Relaxed point defects in Cu2BeSiTe4 (I-4)

Each is one defect in a periodic cell, named by the atoms that it adds and removes. Nearby atoms may have rearranged, and its site needn't be the most stable one. Unless it was free, the lattice is the bulk crystal's, which may come from another functional.

One Si vacancy (Be8Cu16Si7Te32), relaxed in r2SCAN+rVV10:
63
Lattice="-11.7268 0 0 0 -11.7268 0 17.5902 17.5902 11.4866" pbc="T T T"
Cu -0.007 -5.854 0
Cu -11.72 -0.009 0
Te -7.372 -7.372 1.38
Te -1.508 -7.375 1.384
Te -4.367 -4.359 1.355
Te 1.512 -4.35 1.382
Te -7.36 -1.504 1.355
Te -1.512 -1.514 1.382
Te -4.355 1.509 1.38
Te 1.508 1.511 1.384
Si 2.913 -5.871 2.877
Si -2.94 -5.845 2.866
Cu -5.863 -2.932 2.853
Cu 0 -2.932 2.87
Si -2.913 0.008 2.877
Si 2.94 -0.018 2.866
Cu -5.863 2.932 2.871
Cu 0 2.932 2.89
Te -1.418 -4.443 4.36
Te 4.444 -4.44 4.359
Te -4.444 -1.423 4.359
Te 1.418 -1.421 4.36
Te -1.428 1.435 4.388
Te 4.441 1.424 4.362
Te -4.441 4.439 4.362
Te 1.428 4.429 4.388
Cu -2.923 -2.924 5.742
Cu 2.923 8.788 5.742
Be 5.868 0.006 5.764
Be 0.073 0.056 5.804
Cu 2.904 2.862 5.783
Cu 8.823 3.001 5.783
Be -0.073 5.808 5.804
Be 5.859 5.858 5.764
Te 7.308 1.436 7.139
Te 4.419 4.427 7.139
Te 1.416 7.269 7.132
Te 7.311 7.28 7.137
Te 4.416 10.31 7.137
Te 10.311 10.322 7.132
Te 1.326 1.523 7.205
Te 10.401 4.34 7.205
Si 5.863 2.932 8.624
Cu 8.852 5.804 8.551
Si 5.863 8.795 8.615
Si 11.727 8.795 8.606
Cu 2.875 11.787 8.551
Cu 2.871 5.807 8.679
Cu 8.856 11.784 8.679
Te 13.132 4.257 10.023
Te 10.321 13.333 10.023
Te 7.39 4.347 10.098
Te 4.349 7.347 10.092
Te 10.231 7.351 10.09
Te 7.378 10.243 10.092
Te 13.223 10.24 10.09
Te 4.337 13.243 10.098
Cu 11.796 5.836 11.447
Cu 11.658 11.754 11.447
Be 8.852 14.586 11.424
Be 14.601 14.731 11.424
Be 8.8 8.79 11.465
Be 14.654 8.8 11.465
